Relaxed structures: P63/mmc LiNbO2(0001) on P-3m1 SnS2(0001)

12 cells of LiNbO2(0001) on 7 of SnS2(0001), with [01-10] along [5-4-10]; the film is strained by −3.4% and −3.4% in the plane and +1.3% along its normal. The learned potential PET-MAD placed the film on the substrate, for up to three pairs of terminations. DFT then relaxed up to 6 Å on each side of the interface, with the rest of the substrate held and the rest of the film rigid, and the same atoms of each slab alone.

The interface (48 Li, 48 Nb, 96 O, 56 S and 28 Sn atoms), relaxed in r2SCAN+rVV10:
276
Lattice="-1.832 9.5192 0 -7.3279 -6.3461 0 0 0 57.6" pbc="T T F"
S -7.326 -2.113 7.215
S -3.662 -2.113 7.215
S -5.494 1.06 7.215
S -1.83 1.06 7.215
S -7.326 4.234 7.215
S -3.662 4.234 7.215
S -1.83 7.407 7.215
Sn -7.326 -6.343 8.68
Sn -5.494 -3.17 8.68
Sn -7.326 0.003 8.68
Sn -3.662 0.003 8.68
Sn -5.494 3.176 8.68
Sn -1.83 3.176 8.68
Sn -3.662 6.349 8.68
S -7.328 -4.228 10.143
S -5.496 -1.055 10.143
S -1.832 -1.055 10.143
S -7.328 2.118 10.143
S -3.664 2.118 10.143
S -5.496 5.292 10.143
S -1.832 5.292 10.143
S -7.328 -2.115 13.14
S -3.664 -2.115 13.14
S -5.496 1.058 13.14
S -1.832 1.058 13.14
S -7.328 4.231 13.14
S -3.664 4.231 13.14
S -1.832 7.404 13.14
Sn -5.496 -3.173 14.604
Sn -7.328 0 14.604
Sn -3.664 0 14.604
Sn 0 0 14.604
Sn -5.496 3.173 14.604
Sn -1.832 3.173 14.604
Sn -3.664 6.346 14.604
S -7.328 -4.231 16.067
S -5.496 -1.058 16.067
S -1.832 -1.058 16.067
S -7.328 2.115 16.067
S -3.664 2.115 16.067
S -5.496 5.289 16.067
S -1.832 5.289 16.067
S -7.328 -2.115 19.068
S -3.664 -2.115 19.068
S -5.496 1.058 19.068
S -1.832 1.058 19.068
S -7.328 4.231 19.068
S -3.664 4.231 19.068
S -1.832 7.404 19.068
Sn -5.496 -3.173 20.532
Sn -7.328 0 20.532
Sn -3.664 0 20.532
Sn 0 0 20.532
Sn -5.496 3.173 20.532
Sn -1.832 3.173 20.532
Sn -3.664 6.346 20.532
S -7.328 -4.231 21.995
S -5.496 -1.058 21.995
S -1.832 -1.058 21.995
S -7.328 2.115 21.995
S -3.664 2.115 21.995
S -5.496 5.289 21.995
S -1.832 5.289 21.995
S -3.638 -2.159 24.945
S -7.298 -2.128 24.933
S -1.833 1.064 24.906
S -7.308 4.248 24.907
S -3.639 4.236 24.917
S -5.514 1.041 24.952
S -1.829 7.366 24.963
Sn -7.313 -6.324 26.323
Sn -5.475 3.192 26.347
Sn -5.483 -3.182 26.399
Sn -7.338 -0.027 26.415
Sn -3.654 -0.013 26.351
Sn -1.813 3.178 26.36
Sn -3.665 6.318 26.429
S -3.662 2.137 27.85
S -7.336 -4.201 27.885
S -5.472 -1.07 27.891
S -1.799 -1.053 27.877
S -7.343 2.136 27.871
S -5.502 5.284 27.919
S -1.825 5.252 27.933
Li -0.803 3.713 29.998
Li -1.731 8.451 29.987
Li -5.386 -2.117 30.074
Li -2.65 -1.585 30.067
Li -6.316 2.643 30.051
Li -3.56 3.196 30.051
O -6.614 -3.151 31.118
O -3.868 -2.628 31.122
O -7.534 1.596 31.135
O -4.79 2.133 31.121
O -2.034 2.666 31.107
O -2.949 7.413 31.122
O -5.689 -0.571 31.199
O -2.946 -0.046 31.181
O -0.19 0.477 31.172
O -6.605 4.185 31.181
O -3.857 4.719 31.181
O -1.101 5.245 31.191
Nb -5.082 -3.726 32.439
Nb -5.998 1.035 32.447
Nb -3.25 1.565 32.432
Nb -0.502 2.092 32.428
Nb -4.165 6.322 32.441
Nb -1.418 6.851 32.445
Nb -6.916 -1.598 32.491
Nb -4.168 -1.067 32.49
Nb -1.42 -0.54 32.478
Nb -7.834 3.162 32.482
Nb -5.085 3.692 32.484
Nb -2.335 4.22 32.481
O -6.61 -3.204 33.803
O -3.859 -2.672 33.807
O -5.694 -0.536 33.827
O -2.944 -0.004 33.816
O -0.202 0.523 33.812
O -7.525 1.562 33.809
O -4.772 2.091 33.805
O -2.026 2.616 33.797
O -6.613 4.223 33.818
O -3.862 4.751 33.818
O -1.117 5.278 33.823
O -2.945 7.379 33.805
Li -6.307 -4.77 35.074
Li -5.386 -2.14 35.079
Li -2.637 -1.61 35.077
Li -7.222 -0.01 35.079
Li -4.472 0.52 35.077
Li -1.725 1.048 35.071
Li -6.304 2.621 35.078
Li -3.554 3.149 35.075
Li -0.807 3.676 35.075
Li -5.389 5.278 35.076
Li -2.642 5.806 35.076
Li -1.724 8.438 35.076
O -5.083 -3.719 36.361
O -6.915 -1.603 36.361
O -4.167 -1.074 36.361
O -1.419 -0.546 36.361
O -5.999 1.041 36.361
O -3.251 1.57 36.361
O -0.503 2.099 36.361
O -7.831 3.156 36.361
O -5.083 3.685 36.361
O -2.335 4.214 36.361
O -4.167 6.329 36.361
O -1.419 6.858 36.361
Nb -6.61 -3.191 37.709
Nb -3.862 -2.662 37.709
Nb -5.694 -0.547 37.709
Nb -2.946 -0.018 37.709
Nb -0.198 0.511 37.709
Nb -7.526 1.569 37.709
Nb -4.778 2.098 37.709
Nb -2.03 2.626 37.709
Nb -6.61 4.213 37.709
Nb -3.862 4.742 37.709
Nb -1.114 5.271 37.709
Nb -2.946 7.386 37.709
O -5.084 -3.719 39.057
O -6.916 -1.604 39.057
O -4.168 -1.075 39.057
O -1.42 -0.546 39.057
O -6 1.04 39.057
O -3.252 1.569 39.057
O -0.504 2.098 39.057
O -7.832 3.156 39.057
O -5.084 3.685 39.057
O -2.336 4.213 39.057
O -4.168 6.329 39.057
O -1.42 6.858 39.057
Li -6.304 -4.777 40.335
Li -5.388 -2.133 40.335
Li -2.64 -1.604 40.335
Li -7.22 -0.017 40.335
Li -4.472 0.511 40.335
Li -1.724 1.04 40.335
Li -6.304 2.627 40.335
Li -3.556 3.156 40.335
Li -0.808 3.684 40.335
Li -5.388 5.271 40.335
Li -2.64 5.8 40.335
Li -1.724 8.444 40.335
O -6.609 -3.191 41.612
O -3.861 -2.662 41.612
O -5.693 -0.547 41.612
O -2.945 -0.018 41.612
O -0.197 0.511 41.612
O -7.525 1.569 41.612
O -4.777 2.098 41.612
O -2.029 2.627 41.612
O -6.609 4.213 41.612
O -3.861 4.742 41.612
O -1.113 5.271 41.612
O -2.945 7.386 41.612
Nb -5.083 -3.72 42.96
Nb -6.915 -1.605 42.96
Nb -4.167 -1.076 42.96
Nb -1.419 -0.547 42.96
Nb -5.999 1.04 42.96
Nb -3.251 1.569 42.96
Nb -0.503 2.097 42.96
Nb -7.831 3.155 42.96
Nb -5.083 3.684 42.96
Nb -2.335 4.213 42.96
Nb -4.167 6.328 42.96
Nb -1.419 6.857 42.96
O -6.609 -3.19 44.307
O -3.861 -2.661 44.307
O -5.693 -0.546 44.307
O -2.945 -0.017 44.307
O -0.198 0.512 44.307
O -7.525 1.57 44.307
O -4.777 2.098 44.307
O -2.029 2.627 44.307
O -6.609 4.214 44.307
O -3.861 4.743 44.307
O -1.113 5.272 44.307
O -2.945 7.387 44.307
Li -6.3 -4.772 45.583
Li -5.384 -2.138 45.585
Li -2.636 -1.61 45.585
Li -7.216 -0.012 45.583
Li -4.468 0.517 45.583
Li -1.72 1.046 45.583
Li -6.3 2.621 45.585
Li -3.552 3.15 45.585
Li -0.804 3.679 45.585
Li -5.384 5.276 45.583
Li -2.636 5.805 45.583
Li -1.72 8.439 45.585
O -6.91 -1.615 46.829
O -4.162 -1.087 46.829
O -1.414 -0.558 46.829
O -7.826 3.144 46.829
O -5.078 3.673 46.829
O -2.33 4.202 46.829
O -5.082 -3.706 46.858
O -5.998 1.053 46.858
O -3.25 1.582 46.858
O -0.503 2.111 46.858
O -4.167 6.342 46.858
O -1.419 6.871 46.858
Nb -6.609 -3.182 48.219
Nb -3.861 -2.653 48.219
Nb -5.689 -0.556 48.169
Nb -2.941 -0.027 48.169
Nb -0.193 0.501 48.169
Nb -7.525 1.578 48.219
Nb -4.777 2.106 48.219
Nb -2.029 2.635 48.219
Nb -6.605 4.203 48.169
Nb -3.857 4.732 48.169
Nb -1.109 5.261 48.169
Nb -2.945 7.395 48.219
O -6.916 -1.592 49.503
O -4.168 -1.063 49.503
O -1.42 -0.535 49.503
O -7.832 3.167 49.503
O -5.084 3.696 49.503
O -2.336 4.225 49.503
O -5.077 -3.738 49.567
O -5.993 1.022 49.567
O -3.245 1.55 49.567
O -0.497 2.079 49.567
O -4.161 6.31 49.567
O -1.413 6.839 49.567
Li -6.292 -4.815 50.432
Li -7.208 -0.056 50.432
Li -4.46 0.473 50.432
Li -1.712 1.002 50.432
Li -5.376 5.233 50.432
Li -2.628 5.762 50.432

The strained slab of P63/mmc LiNbO2(0001) alone (48 Li, 48 Nb and 96 O atoms), relaxed in r2SCAN+rVV10:
192
Lattice="-1.832 9.5192 0 -7.3279 -6.3461 0 0 0 33.6" pbc="T T F"
Li -5.393 -2.102 6.654
Li -2.645 -1.573 6.654
Li -6.309 2.657 6.654
Li -3.561 3.186 6.654
Li -0.813 3.715 6.654
Li -1.729 8.475 6.654
O -6.614 -3.16 7.549
O -3.866 -2.631 7.549
O -7.53 1.6 7.549
O -4.782 2.129 7.549
O -2.034 2.657 7.549
O -2.95 7.417 7.549
O -5.689 -0.562 7.617
O -2.941 -0.033 7.617
O -0.194 0.496 7.617
O -6.605 4.198 7.617
O -3.858 4.727 7.617
O -1.109 5.255 7.617
Nb -5.081 -3.723 8.908
Nb -5.997 1.037 8.908
Nb -3.249 1.566 8.908
Nb -0.501 2.095 8.908
Nb -4.165 6.325 8.908
Nb -1.417 6.854 8.908
Nb -6.916 -1.594 8.951
Nb -4.168 -1.065 8.951
Nb -1.42 -0.536 8.951
Nb -7.832 3.166 8.951
Nb -5.084 3.695 8.951
Nb -2.336 4.223 8.951
O -6.607 -3.198 10.273
O -3.859 -2.669 10.273
O -5.695 -0.532 10.291
O -2.947 -0.003 10.291
O -0.199 0.526 10.29
O -7.523 1.562 10.273
O -4.775 2.091 10.273
O -2.027 2.619 10.273
O -6.611 4.228 10.29
O -3.863 4.757 10.29
O -1.115 5.286 10.29
O -2.943 7.379 10.273
Li -6.305 -4.768 11.559
Li -5.386 -2.134 11.559
Li -2.638 -1.607 11.559
Li -7.22 -0.007 11.559
Li -4.472 0.522 11.559
Li -1.725 1.05 11.559
Li -6.302 2.625 11.559
Li -3.554 3.154 11.559
Li -0.806 3.683 11.559
Li -5.389 5.281 11.559
Li -2.64 5.81 11.559
Li -1.722 8.443 11.56
O -5.083 -3.715 12.828
O -6.915 -1.6 12.828
O -4.167 -1.071 12.828
O -1.419 -0.542 12.828
O -5.999 1.044 12.828
O -3.251 1.573 12.828
O -0.503 2.102 12.828
O -7.831 3.16 12.828
O -5.083 3.688 12.828
O -2.335 4.217 12.828
O -4.167 6.333 12.828
O -1.419 6.862 12.828
Nb -6.61 -3.188 14.177
Nb -3.862 -2.659 14.177
Nb -5.694 -0.544 14.177
Nb -2.946 -0.015 14.177
Nb -0.198 0.514 14.177
Nb -7.526 1.572 14.177
Nb -4.778 2.101 14.177
Nb -2.03 2.63 14.177
Nb -6.61 4.216 14.177
Nb -3.862 4.745 14.177
Nb -1.114 5.274 14.177
Nb -2.946 7.389 14.177
O -5.083 -3.716 15.524
O -6.915 -1.601 15.524
O -4.168 -1.072 15.524
O -1.42 -0.543 15.524
O -6 1.043 15.524
O -3.252 1.572 15.524
O -0.504 2.101 15.524
O -7.831 3.159 15.524
O -5.083 3.688 15.524
O -2.336 4.217 15.524
O -4.168 6.332 15.524
O -1.42 6.861 15.524
Li -6.304 -4.774 16.802
Li -5.388 -2.13 16.802
Li -2.64 -1.601 16.802
Li -7.22 -0.014 16.802
Li -4.472 0.515 16.802
Li -1.724 1.043 16.802
Li -6.304 2.63 16.802
Li -3.556 3.159 16.802
Li -0.808 3.688 16.802
Li -5.388 5.274 16.802
Li -2.64 5.803 16.802
Li -1.724 8.447 16.802
O -6.609 -3.188 18.08
O -3.861 -2.659 18.08
O -5.693 -0.543 18.08
O -2.945 -0.014 18.08
O -0.197 0.514 18.08
O -7.525 1.572 18.08
O -4.777 2.101 18.08
O -2.029 2.63 18.08
O -6.609 4.216 18.08
O -3.861 4.745 18.08
O -1.113 5.274 18.08
O -2.945 7.389 18.08
Nb -5.083 -3.717 19.427
Nb -6.915 -1.601 19.427
Nb -4.167 -1.073 19.427
Nb -1.419 -0.544 19.427
Nb -5.999 1.043 19.427
Nb -3.251 1.572 19.427
Nb -0.503 2.101 19.427
Nb -7.831 3.158 19.427
Nb -5.083 3.687 19.427
Nb -2.335 4.216 19.427
Nb -4.167 6.331 19.427
Nb -1.419 6.86 19.427
O -6.609 -3.187 20.774
O -3.861 -2.658 20.774
O -5.693 -0.543 20.774
O -2.945 -0.014 20.774
O -0.197 0.515 20.774
O -7.525 1.573 20.774
O -4.777 2.102 20.774
O -2.029 2.63 20.774
O -6.609 4.217 20.774
O -3.861 4.746 20.774
O -1.113 5.275 20.774
O -2.945 7.39 20.774
Li -6.3 -4.769 22.051
Li -5.384 -2.135 22.052
Li -2.636 -1.606 22.052
Li -7.216 -0.009 22.051
Li -4.468 0.52 22.051
Li -1.72 1.049 22.051
Li -6.3 2.624 22.052
Li -3.552 3.153 22.052
Li -0.804 3.682 22.052
Li -5.384 5.28 22.051
Li -2.636 5.808 22.051
Li -1.72 8.442 22.052
O -5.082 -3.703 23.325
O -6.91 -1.612 23.296
O -4.162 -1.083 23.296
O -1.414 -0.555 23.296
O -5.998 1.057 23.325
O -3.25 1.585 23.325
O -0.502 2.114 23.325
O -7.826 3.147 23.296
O -5.078 3.676 23.296
O -2.33 4.205 23.296
O -4.166 6.345 23.325
O -1.418 6.874 23.325
Nb -5.689 -0.553 24.637
Nb -2.941 -0.024 24.637
Nb -0.193 0.505 24.637
Nb -6.605 4.207 24.637
Nb -3.857 4.735 24.637
Nb -1.109 5.264 24.637
Nb -6.609 -3.179 24.686
Nb -3.861 -2.65 24.686
Nb -7.525 1.581 24.686
Nb -4.777 2.11 24.686
Nb -2.029 2.638 24.686
Nb -2.945 7.398 24.686
O -5.077 -3.735 26.035
O -6.916 -1.589 25.971
O -4.168 -1.06 25.971
O -1.42 -0.531 25.971
O -5.993 1.025 26.035
O -3.245 1.554 26.035
O -0.497 2.082 26.035
O -7.832 3.171 25.971
O -5.084 3.699 25.971
O -2.336 4.228 25.971
O -4.161 6.313 26.035
O -1.413 6.842 26.035
Li -6.292 -4.812 26.9
Li -7.208 -0.052 26.9
Li -4.46 0.476 26.9
Li -1.712 1.005 26.9
Li -5.376 5.236 26.9
Li -2.628 5.765 26.9
